Relaxed structures from a DFT study of the etch step (*Ge)(*Si)(*SiCl)GeCl + HCl(g) → (*Ge)(*SiCl)GeCl2 + *SiH (HCl breaking the Ge-Si back bond) on Si0.5Ge0.5(100)-(2×1), with one Cl on each dimer atom

They can include metastable forms, forms that only their symmetry keeps from distorting, and reference structures, such as a clean host or a free molecule. Many lattices were held, and may come from another functional. Learned potentials proposed many of the starting structures, and made any amorphous part.

A slab (9 Cl, 28 Ge, 17 H and 28 Si atoms), relaxed in r2SCAN+rVV10 with the first 32 atoms held:
82
Lattice="11.0667 0 0 0 11.0667 0 0 0 27.5" pbc="T T F"
H 3.596 0.844 6.008
H 9.13 0.837 6.005
H 4.705 1.918 6.013
H 10.255 1.961 6.027
H 0.814 3.578 6.035
H 6.37 3.603 6.013
H 1.926 4.693 6.019
H 7.489 4.716 6.039
H 9.122 6.337 6.039
H 3.593 6.367 6
H 4.722 7.495 6.027
H 10.248 7.492 6.04
H 0.82 9.111 6.042
H 6.348 9.117 6.04
H 1.931 10.231 6.012
H 7.464 10.232 6.009
Ge 2.767 0 6.954
Ge 8.3 0 6.954
Si 0 2.767 6.954
Ge 5.533 2.767 6.954
Ge 2.767 5.533 6.954
Si 8.3 5.533 6.954
Si 0 8.3 6.954
Si 5.533 8.3 6.954
Si 1.383 1.383 8.337
Ge 6.917 1.383 8.337
Si 4.15 4.15 8.337
Ge 9.683 4.15 8.337
Si 1.383 6.917 8.337
Si 6.917 6.917 8.337
Ge 4.15 9.683 8.337
Ge 9.683 9.683 8.337
Si 2.725 2.803 9.665
Si 0.042 5.52 9.698
Ge 5.536 5.541 9.722
Ge 2.759 8.284 9.741
Si 8.249 8.298 9.685
Si 5.546 11.039 9.714
Ge 0.008 0.04 9.761
Ge 8.325 2.751 9.784
Ge 4.107 1.367 10.989
Ge 9.646 6.897 10.999
Si 1.373 4.138 11.106
Si 6.94 4.183 11.072
Si 1.413 9.703 11.073
Si 9.706 1.394 11.207
Ge 4.182 6.945 11.227
Ge 6.878 9.636 11.173
Ge 5.532 2.775 12.347
Si 8.256 5.563 12.416
Ge 11.054 8.321 12.364
Si 2.787 11.036 12.41
Si 0.036 2.771 12.519
Ge 2.736 5.515 12.579
Ge 8.323 11.035 12.592
Si 5.534 8.301 12.721
Si 1.41 1.308 13.778
Ge 9.679 4.223 13.826
Ge 6.832 1.402 13.892
Ge 4.225 4.116 13.907
Ge 1.311 6.982 13.924
Si 9.752 9.616 13.886
Si 6.967 6.838 13.975
Si 4.089 9.764 13.963
Si 0.415 10.669 15.044
Si 4.971 0.549 15.116
Ge 3.205 2.24 15.07
Ge 7.824 3.268 15.092
Si 10.594 5.996 15.136
Ge 8.885 7.756 15.143
Ge 2.148 8.933 15.145
Si 6.072 4.982 15.155
Cl 5.451 8.154 16.571
Cl 10.97 0.217 16.925
H 5.529 9.402 16.933
Cl 0.003 5.421 17.034
Cl 5.454 0.373 17.135
Cl 2.63 2.72 17.104
Cl 8.369 2.778 17.132
Cl 5.591 5.091 17.144
Cl 8.717 8.317 17.234
Cl 2.254 8.517 17.268

A slab (9 Cl, 28 Ge, 17 H and 28 Si atoms), relaxed in r2SCAN+rVV10 with the first 32 atoms held:
82
Lattice="11.0667 0 0 0 11.0667 0 0 0 27.5" pbc="T T F"
H 3.596 0.844 6.008
H 9.13 0.837 6.005
H 4.705 1.918 6.013
H 10.255 1.961 6.027
H 0.814 3.578 6.035
H 6.37 3.603 6.013
H 1.926 4.693 6.019
H 7.489 4.716 6.039
H 9.122 6.337 6.039
H 3.593 6.367 6
H 4.722 7.495 6.027
H 10.248 7.492 6.04
H 0.82 9.111 6.042
H 6.348 9.117 6.04
H 1.931 10.231 6.012
H 7.464 10.232 6.009
Ge 2.767 0 6.954
Ge 8.3 0 6.954
Si 0 2.767 6.954
Ge 5.533 2.767 6.954
Ge 2.767 5.533 6.954
Si 8.3 5.533 6.954
Si 0 8.3 6.954
Si 5.533 8.3 6.954
Si 1.383 1.383 8.337
Ge 6.917 1.383 8.337
Si 4.15 4.15 8.337
Ge 9.683 4.15 8.337
Si 1.383 6.917 8.337
Si 6.917 6.917 8.337
Ge 4.15 9.683 8.337
Ge 9.683 9.683 8.337
Si 2.725 2.807 9.663
Si 0.036 5.523 9.71
Ge 5.558 5.508 9.713
Ge 2.755 8.286 9.734
Si 8.268 8.288 9.681
Si 5.549 11.043 9.708
Ge 11.064 0.046 9.759
Ge 8.319 2.758 9.801
Ge 4.126 1.389 10.982
Ge 9.616 6.868 11.028
Si 1.368 4.126 11.113
Si 6.972 4.211 11.119
Ge 6.897 9.642 11.146
Si 1.396 9.702 11.064
Si 9.703 1.394 11.225
Ge 4.179 6.908 11.171
Si 2.762 0.017 12.372
Ge 5.535 2.79 12.369
Ge 11.04 8.321 12.359
Si 8.166 5.663 12.517
Si 0.028 2.773 12.551
Ge 2.743 5.509 12.57
Si 5.564 8.246 12.617
Ge 8.334 11.012 12.62
Si 3.949 9.568 13.729
Si 1.417 1.301 13.809
Ge 9.66 4.266 13.804
Ge 6.895 1.46 13.911
Ge 4.249 4.156 13.93
Ge 1.286 6.949 13.898
Si 9.77 9.602 13.92
Si 6.81 7.034 14.253
H 4.78 10.49 14.737
Ge 3.169 2.321 15.113
Ge 7.843 3.343 15.125
Si 10.59 5.99 15.149
Ge 2.142 8.865 15.137
Si 0.446 10.639 15.078
Si 6.068 5.028 15.231
Ge 8.906 7.753 15.194
Si 5.11 0.869 15.366
Cl 5.672 8.262 15.844
Cl 11.056 0.155 16.98
Cl 0.056 5.443 17.042
Cl 2.552 2.785 17.134
Cl 8.406 2.764 17.139
Cl 5.525 5.134 17.202
Cl 2.573 8.479 17.209
Cl 5.48 0.396 17.289
Cl 8.767 8.321 17.286

A slab (9 Cl, 28 Ge, 17 H and 28 Si atoms), relaxed in r2SCAN+rVV10 with the first 32 atoms held:
82
Lattice="11.0667 0 0 0 11.0667 0 0 0 27.5" pbc="T T F"
H 3.596 0.844 6.008
H 9.13 0.837 6.005
H 4.705 1.918 6.013
H 10.255 1.961 6.027
H 0.814 3.578 6.035
H 6.37 3.603 6.013
H 1.926 4.693 6.019
H 7.489 4.716 6.039
H 9.122 6.337 6.039
H 3.593 6.367 6
H 4.722 7.495 6.027
H 10.248 7.492 6.04
H 0.82 9.111 6.042
H 6.348 9.117 6.04
H 1.931 10.231 6.012
H 7.464 10.232 6.009
Ge 2.767 0 6.954
Ge 8.3 0 6.954
Si 0 2.767 6.954
Ge 5.533 2.767 6.954
Ge 2.767 5.533 6.954
Si 8.3 5.533 6.954
Si 0 8.3 6.954
Si 5.533 8.3 6.954
Si 1.383 1.383 8.337
Ge 6.917 1.383 8.337
Si 4.15 4.15 8.337
Ge 9.683 4.15 8.337
Si 1.383 6.917 8.337
Si 6.917 6.917 8.337
Ge 4.15 9.683 8.337
Ge 9.683 9.683 8.337
Si 2.723 2.799 9.674
Si 0.051 5.514 9.693
Ge 5.557 5.491 9.69
Ge 2.728 8.32 9.718
Si 8.256 8.307 9.681
Si 5.546 11.055 9.714
Ge 0.015 0.042 9.816
Ge 8.333 2.733 9.787
Ge 4.136 1.401 11.013
Ge 9.677 6.916 10.979
Si 1.342 4.106 11.114
Si 6.952 4.153 11.082
Ge 4.129 6.886 11.067
Si 1.483 9.746 11.163
Ge 6.889 9.662 11.159
Si 9.659 1.383 11.272
Ge 5.505 2.825 12.419
Si 8.331 5.519 12.362
Ge 11.037 8.373 12.374
Si 2.937 0.009 12.536
Ge 2.676 5.571 12.501
Si 5.529 8.161 12.476
Si 0.034 2.728 12.574
Ge 8.216 0.015 12.719
Si 7.015 6.853 13.771
Si 1.499 1.352 13.873
Ge 9.646 4.182 13.877
Ge 4.204 4.314 13.862
Ge 1.218 6.938 13.906
Si 4.177 9.434 13.899
Si 9.774 9.691 13.924
Ge 6.619 1.427 14.092
Ge 7.718 3.349 15.143
Si 6.057 5.183 15.103
Ge 8.819 7.807 15.051
Ge 2.195 8.804 15.113
Si 0.525 10.637 15.099
Ge 3.068 2.662 15.176
Si 10.487 6.025 15.163
Cl 5.743 9.376 15.363
H 3.824 10.985 15.558
Si 4.762 1.074 15.689
Cl 0.074 0.068 17.032
Cl 2.168 3.394 17.001
Cl 5.54 5.726 17.005
Cl 10.864 5.755 17.147
Cl 8.303 8.299 17.105
Cl 8.395 3.012 17.178
Cl 2.713 8.376 17.165
Cl 5.39 1.146 17.62

A slab (9 Cl, 28 Ge, 17 H and 28 Si atoms), relaxed in r2SCAN+rVV10 with the first 32 atoms held:
82
Lattice="11.0667 0 0 0 11.0667 0 0 0 27.5" pbc="T T F"
H 3.596 0.844 6.008
H 9.13 0.837 6.005
H 4.705 1.918 6.013
H 10.255 1.961 6.027
H 0.814 3.578 6.035
H 6.37 3.603 6.013
H 1.926 4.693 6.019
H 7.489 4.716 6.039
H 9.122 6.337 6.039
H 3.593 6.367 6
H 4.722 7.495 6.027
H 10.248 7.492 6.04
H 0.82 9.111 6.042
H 6.348 9.117 6.04
H 1.931 10.231 6.012
H 7.464 10.232 6.009
Ge 2.767 0 6.954
Ge 8.3 0 6.954
Si 0 2.767 6.954
Ge 5.533 2.767 6.954
Ge 2.767 5.533 6.954
Si 8.3 5.533 6.954
Si 0 8.3 6.954
Si 5.533 8.3 6.954
Si 1.383 1.383 8.337
Ge 6.917 1.383 8.337
Si 4.15 4.15 8.337
Ge 9.683 4.15 8.337
Si 1.383 6.917 8.337
Si 6.917 6.917 8.337
Ge 4.15 9.683 8.337
Ge 9.683 9.683 8.337
Si 2.719 2.815 9.666
Si 0.045 5.522 9.701
Ge 5.532 5.528 9.717
Ge 2.746 8.287 9.741
Si 8.269 8.295 9.684
Si 5.553 11.045 9.705
Ge 0.007 0.035 9.773
Ge 8.333 2.737 9.787
Ge 4.119 1.384 10.967
Ge 9.671 6.906 11.014
Si 1.357 4.136 11.121
Si 6.937 4.166 11.059
Si 1.4 9.691 11.101
Ge 6.909 9.66 11.148
Si 9.715 1.392 11.232
Ge 4.146 6.915 11.203
Si 2.799 0.007 12.38
Ge 5.523 2.778 12.357
Si 8.262 5.544 12.372
Ge 0.003 8.303 12.444
Si 0.027 2.779 12.56
Ge 2.692 5.518 12.614
Si 5.537 8.299 12.604
Ge 8.356 11.017 12.634
Si 1.428 1.295 13.796
Si 6.957 6.853 13.841
Si 3.839 9.482 13.76
Ge 6.865 1.439 13.899
Ge 4.215 4.127 13.915
Ge 9.651 4.252 13.853
Ge 1.262 6.924 14.049
Si 9.776 9.607 13.971
H 4.736 10.316 14.848
Ge 3.194 2.264 15.117
Ge 7.758 3.355 15.119
Si 6.028 5.106 15.115
Si 0.439 10.705 15.13
Ge 8.769 7.758 15.16
Si 5.1 0.75 15.323
Si 10.498 5.987 15.268
Ge 2.006 8.811 15.434
Cl 10.863 0.563 16.835
Cl 10.905 5.017 17.018
Cl 5.53 5.546 17.044
Cl 7.888 8.395 17.036
Cl 3.561 8.614 16.958
Cl 0.321 8.249 17.065
Cl 2.686 2.76 17.16
Cl 8.137 2.873 17.196
Cl 5.582 0.392 17.251

A slab (9 Cl, 28 Ge, 17 H and 28 Si atoms), relaxed in r2SCAN+rVV10 with the first 32 atoms held:
82
Lattice="11.0667 0 0 0 11.0667 0 0 0 27.5" pbc="T T F"
H 3.596 0.844 6.008
H 9.13 0.837 6.005
H 4.705 1.918 6.013
H 10.255 1.961 6.027
H 0.814 3.578 6.035
H 6.37 3.603 6.013
H 1.926 4.693 6.019
H 7.489 4.716 6.039
H 9.122 6.337 6.039
H 3.593 6.367 6
H 4.722 7.495 6.027
H 10.248 7.492 6.04
H 0.82 9.111 6.042
H 6.348 9.117 6.04
H 1.931 10.231 6.012
H 7.464 10.232 6.009
Ge 2.767 0 6.954
Ge 8.3 0 6.954
Si 0 2.767 6.954
Ge 5.533 2.767 6.954
Ge 2.767 5.533 6.954
Si 8.3 5.533 6.954
Si 0 8.3 6.954
Si 5.533 8.3 6.954
Si 1.383 1.383 8.337
Ge 6.917 1.383 8.337
Si 4.15 4.15 8.337
Ge 9.683 4.15 8.337
Si 1.383 6.917 8.337
Si 6.917 6.917 8.337
Ge 4.15 9.683 8.337
Ge 9.683 9.683 8.337
Si 2.719 2.825 9.666
Si 0.051 5.516 9.704
Ge 5.529 5.53 9.717
Ge 2.752 8.282 9.743
Si 8.284 8.288 9.66
Si 5.541 11.045 9.725
Ge 11.065 0.039 9.762
Ge 8.33 2.738 9.789
Ge 4.071 1.382 10.996
Ge 9.654 6.885 10.998
Si 1.367 4.144 11.137
Si 6.91 4.148 11.063
Ge 6.941 9.631 11.127
Si 1.371 9.675 11.076
Si 9.712 1.387 11.231
Ge 4.158 6.916 11.217
Ge 5.515 2.771 12.395
Si 8.255 5.519 12.363
Ge 11.028 8.311 12.404
Si 2.708 11.039 12.387
Si 0.041 2.759 12.559
Ge 2.732 5.515 12.636
Si 5.609 8.244 12.597
Ge 8.319 11.058 12.64
H 5.41 10.989 12.667
Si 4.548 10.115 13.539
Si 1.453 1.318 13.834
Ge 9.646 4.219 13.819
Si 6.992 6.824 13.866
Si 9.758 9.629 13.935
Ge 6.87 1.477 13.987
Ge 4.229 4.127 13.969
Ge 1.249 6.964 13.977
Ge 3.274 2.219 15.149
Ge 8.817 7.757 15.141
Si 0.384 10.758 15.129
Ge 7.798 3.37 15.164
Si 6.058 5.102 15.161
Si 10.52 5.958 15.154
Si 5.073 0.549 15.253
Ge 1.722 8.732 15.633
Cl 3.82 8.499 16.189
Cl 10.717 0.497 16.859
Cl 10.988 5.125 16.96
Cl 5.597 5.564 17.097
Cl 8.118 8.317 17.115
Cl 5.517 0.136 17.194
Cl 2.676 2.688 17.18
Cl 8.188 2.917 17.247
Cl 0.763 8.291 17.522

A slab (9 Cl, 28 Ge, 17 H and 28 Si atoms), relaxed in r2SCAN+rVV10 with the first 32 atoms held:
82
Lattice="11.0667 0 0 0 11.0667 0 0 0 27.5" pbc="T T F"
H 3.596 0.844 6.008
H 9.13 0.837 6.005
H 4.705 1.918 6.013
H 10.255 1.961 6.027
H 0.814 3.578 6.035
H 6.37 3.603 6.013
H 1.926 4.693 6.019
H 7.489 4.716 6.039
H 9.122 6.337 6.039
H 3.593 6.367 6
H 4.722 7.495 6.027
H 10.248 7.492 6.04
H 0.82 9.111 6.042
H 6.348 9.117 6.04
H 1.931 10.231 6.012
H 7.464 10.232 6.009
Ge 2.767 0 6.954
Ge 8.3 0 6.954
Si 0 2.767 6.954
Ge 5.533 2.767 6.954
Ge 2.767 5.533 6.954
Si 8.3 5.533 6.954
Si 0 8.3 6.954
Si 5.533 8.3 6.954
Si 1.383 1.383 8.337
Ge 6.917 1.383 8.337
Si 4.15 4.15 8.337
Ge 9.683 4.15 8.337
Si 1.383 6.917 8.337
Si 6.917 6.917 8.337
Ge 4.15 9.683 8.337
Ge 9.683 9.683 8.337
Si 2.722 2.806 9.666
Si 0.051 5.513 9.699
Ge 5.538 5.532 9.721
Ge 2.754 8.281 9.74
Si 8.255 8.3 9.682
Si 5.545 11.048 9.713
Ge 0.001 0.045 9.76
Ge 8.331 2.743 9.785
Ge 4.11 1.384 10.991
Ge 9.659 6.897 10.988
Si 1.363 4.121 11.121
Si 6.938 4.165 11.07
Si 1.401 9.704 11.065
Si 9.714 1.401 11.223
Ge 4.161 6.92 11.216
Ge 6.903 9.665 11.162
Ge 5.534 2.776 12.376
Si 8.28 5.54 12.382
Ge 11.049 8.325 12.37
Si 2.768 11.053 12.384
Si 0.035 2.763 12.57
Ge 2.727 5.484 12.595
Si 5.538 8.304 12.639
Ge 8.335 11.062 12.622
Si 1.43 1.291 13.829
Ge 6.83 1.416 13.939
Ge 4.215 4.098 13.948
Ge 9.655 4.226 13.874
Si 6.969 6.844 13.852
Ge 1.29 6.958 13.918
Si 9.77 9.63 13.906
Si 4.105 9.766 13.853
Si 5.008 0.442 15.138
Ge 3.262 2.179 15.123
Ge 7.757 3.328 15.148
Si 6.035 5.102 15.137
Ge 8.81 7.78 15.1
Ge 2.244 8.875 15.086
Si 0.477 10.606 15.087
Si 10.548 6.037 15.162
Cl 11.054 0.054 17.004
Cl 11.018 5.548 17.087
Cl 5.559 5.642 17.05
Cl 8.229 8.318 17.116
Cl 2.726 8.38 17.148
Cl 5.492 10.996 17.059
Cl 2.699 2.681 17.154
Cl 8.262 2.846 17.197
H 4.944 8.49 18.515
Cl 5.501 8.316 19.657

A slab (9 Cl, 28 Ge, 17 H and 28 Si atoms), relaxed in r2SCAN+rVV10 with the first 32 atoms held:
82
Lattice="11.0667 0 0 0 11.0667 0 0 0 27.5" pbc="T T F"
H 3.596 0.844 6.008
H 9.13 0.837 6.005
H 4.705 1.918 6.013
H 10.255 1.961 6.027
H 0.814 3.578 6.035
H 6.37 3.603 6.013
H 1.926 4.693 6.019
H 7.489 4.716 6.039
H 9.122 6.337 6.039
H 3.593 6.367 6
H 4.722 7.495 6.027
H 10.248 7.492 6.04
H 0.82 9.111 6.042
H 6.348 9.117 6.04
H 1.931 10.231 6.012
H 7.464 10.232 6.009
Ge 2.767 0 6.954
Ge 8.3 0 6.954
Si 0 2.767 6.954
Ge 5.533 2.767 6.954
Ge 2.767 5.533 6.954
Si 8.3 5.533 6.954
Si 0 8.3 6.954
Si 5.533 8.3 6.954
Si 1.383 1.383 8.337
Ge 6.917 1.383 8.337
Si 4.15 4.15 8.337
Ge 9.683 4.15 8.337
Si 1.383 6.917 8.337
Si 6.917 6.917 8.337
Ge 4.15 9.683 8.337
Ge 9.683 9.683 8.337
Si 2.728 2.8 9.664
Si 0.043 5.519 9.699
Ge 5.537 5.54 9.723
Ge 2.76 8.283 9.739
Si 8.248 8.299 9.683
Si 5.547 11.038 9.715
Ge 0.007 0.041 9.76
Ge 8.324 2.751 9.784
Ge 4.11 1.369 10.991
Ge 9.643 6.897 10.995
Si 1.373 4.131 11.104
Si 6.94 4.181 11.075
Si 1.416 9.706 11.069
Si 9.702 1.391 11.208
Ge 4.184 6.948 11.225
Ge 6.882 9.638 11.176
Ge 5.538 2.77 12.355
Si 8.256 5.563 12.415
Ge 11.053 8.325 12.353
Si 2.79 11.036 12.41
Si 0.034 2.763 12.519
Ge 2.747 5.503 12.568
Ge 8.319 11.04 12.604
Si 5.539 8.302 12.72
Si 1.412 1.307 13.78
Ge 9.67 4.211 13.823
Ge 6.818 1.393 13.917
Ge 4.228 4.113 13.911
Ge 1.303 6.959 13.896
Si 9.755 9.614 13.884
Si 6.962 6.83 13.975
Si 4.113 9.783 13.962
Si 0.424 10.658 15.046
Ge 3.206 2.238 15.069
Ge 7.816 3.267 15.099
Si 10.593 5.984 15.124
Ge 8.893 7.745 15.128
Ge 2.156 8.919 15.073
Si 4.97 0.549 15.181
Si 6.064 4.988 15.174
Cl 5.608 8.316 16.559
H 4.345 8.267 16.923
Cl 11.024 0.145 16.956
Cl 0.01 5.452 17.034
Cl 2.578 2.756 17.079
Cl 8.408 2.78 17.126
Cl 5.408 0.449 17.176
Cl 5.567 5.097 17.157
Cl 8.732 8.285 17.226
Cl 2.366 8.445 17.223

A slab (9 Cl, 28 Ge, 17 H and 28 Si atoms), relaxed in r2SCAN+rVV10 with the first 32 atoms held:
82
Lattice="11.0667 0 0 0 11.0667 0 0 0 27.5" pbc="T T F"
H 3.596 0.844 6.008
H 9.13 0.837 6.005
H 4.705 1.918 6.013
H 10.255 1.961 6.027
H 0.814 3.578 6.035
H 6.37 3.603 6.013
H 1.926 4.693 6.019
H 7.489 4.716 6.039
H 9.122 6.337 6.039
H 3.593 6.367 6
H 4.722 7.495 6.027
H 10.248 7.492 6.04
H 0.82 9.111 6.042
H 6.348 9.117 6.04
H 1.931 10.231 6.012
H 7.464 10.232 6.009
Ge 2.767 0 6.954
Ge 8.3 0 6.954
Si 0 2.767 6.954
Ge 5.533 2.767 6.954
Ge 2.767 5.533 6.954
Si 8.3 5.533 6.954
Si 0 8.3 6.954
Si 5.533 8.3 6.954
Si 1.383 1.383 8.337
Ge 6.917 1.383 8.337
Si 4.15 4.15 8.337
Ge 9.683 4.15 8.337
Si 1.383 6.917 8.337
Si 6.917 6.917 8.337
Ge 4.15 9.683 8.337
Ge 9.683 9.683 8.337
Si 2.722 2.806 9.667
Si 0.05 5.514 9.699
Ge 5.538 5.533 9.722
Ge 2.752 8.283 9.739
Si 8.256 8.299 9.682
Si 5.546 11.048 9.713
Ge 0.002 0.045 9.761
Ge 8.331 2.743 9.785
Ge 4.109 1.382 10.991
Ge 9.658 6.897 10.991
Si 1.363 4.122 11.121
Si 6.938 4.164 11.069
Si 1.399 9.703 11.068
Si 9.714 1.401 11.224
Ge 4.16 6.922 11.215
Ge 6.904 9.664 11.161
Ge 5.534 2.774 12.374
Si 8.277 5.54 12.383
Ge 11.046 8.327 12.374
Si 2.766 11.053 12.386
Si 0.034 2.764 12.571
Ge 2.723 5.489 12.593
Si 5.538 8.305 12.638
Ge 8.335 11.062 12.625
Si 1.429 1.293 13.832
Ge 6.828 1.417 13.94
Ge 4.214 4.1 13.941
Ge 9.653 4.227 13.875
Si 6.967 6.846 13.853
Ge 1.287 6.959 13.921
Si 9.767 9.63 13.913
Si 4.106 9.767 13.855
Si 5.006 0.445 15.14
Ge 3.262 2.184 15.123
Ge 7.753 3.33 15.148
Si 6.032 5.103 15.133
Ge 8.806 7.779 15.105
Ge 2.244 8.875 15.086
Si 0.479 10.606 15.09
Si 10.545 6.036 15.165
Cl 11.063 0.058 17.009
Cl 5.549 5.643 17.043
Cl 11.014 5.537 17.087
Cl 8.227 8.309 17.122
Cl 5.495 10.992 17.058
Cl 2.708 2.7 17.154
Cl 8.255 2.843 17.197
Cl 2.715 8.37 17.15
H 4.896 8.467 18.505
Cl 5.522 8.302 19.612

A slab (9 Cl, 28 Ge, 17 H and 28 Si atoms), relaxed in r2SCAN+rVV10 with the first 32 atoms held:
82
Lattice="11.0667 0 0 0 11.0667 0 0 0 27.5" pbc="T T F"
H 3.596 0.844 6.008
H 9.13 0.837 6.006
H 4.704 1.918 6.013
H 10.255 1.961 6.027
H 0.814 3.578 6.035
H 6.37 3.603 6.013
H 1.926 4.693 6.019
H 7.489 4.716 6.039
H 9.122 6.337 6.039
H 3.593 6.368 6
H 4.722 7.494 6.027
H 10.248 7.492 6.04
H 0.82 9.111 6.042
H 6.348 9.117 6.04
H 1.931 10.231 6.012
H 7.464 10.232 6.009
Ge 2.767 0 6.954
Ge 8.3 0 6.954
Si 0 2.767 6.954
Ge 5.533 2.767 6.954
Ge 2.767 5.533 6.954
Si 8.3 5.533 6.954
Si 0 8.3 6.954
Si 5.533 8.3 6.954
Si 1.383 1.383 8.337
Ge 6.917 1.383 8.337
Si 4.15 4.15 8.337
Ge 9.683 4.15 8.337
Si 1.383 6.917 8.337
Si 6.917 6.917 8.337
Ge 4.15 9.683 8.337
Ge 9.683 9.683 8.337
Si 2.712 2.827 9.675
Si 0.049 5.52 9.708
Ge 5.52 5.537 9.718
Ge 2.747 8.279 9.743
Si 8.288 8.286 9.676
Si 5.546 11.051 9.702
Ge 0.007 0.029 9.767
Ge 8.334 2.734 9.783
Ge 4.103 1.389 10.97
Si 6.925 4.161 11.039
Ge 9.684 6.902 11.03
Si 1.396 9.682 11.094
Ge 6.945 9.672 11.107
Si 9.723 1.389 11.223
Si 1.359 4.157 11.157
Ge 4.151 6.929 11.229
Ge 5.515 2.785 12.348
Si 8.26 5.518 12.355
Si 2.785 11.048 12.364
Ge 11.063 8.327 12.47
Si 0.035 2.753 12.571
Si 5.609 8.313 12.556
Ge 8.329 11.054 12.619
Ge 2.701 5.545 12.68
Si 4.2 9.765 13.747
Si 1.449 1.271 13.813
Ge 9.583 4.167 13.838
Si 6.953 6.824 13.813
Ge 6.789 1.402 13.9
Ge 4.188 4.079 13.937
Si 9.713 9.614 13.962
Ge 1.211 6.961 14.116
H 3.245 8.804 14.354
Si 5.013 0.417 15.141
Ge 3.267 2.148 15.127
Ge 7.685 3.307 15.135
Si 5.993 5.095 15.1
Ge 8.735 7.728 15.147
Si 0.319 10.766 15.149
Si 10.437 5.904 15.203
Ge 1.514 8.737 15.892
Cl 10.631 0.688 16.776
Cl 10.943 5.037 16.987
Cl 5.464 5.591 17.01
Cl 7.826 8.299 17.031
Cl 3.343 8.735 17.045
Cl 5.648 0.09 17.051
Cl 2.751 2.6 17.182
Cl 8.048 2.929 17.237
Cl 0.106 8.309 17.502
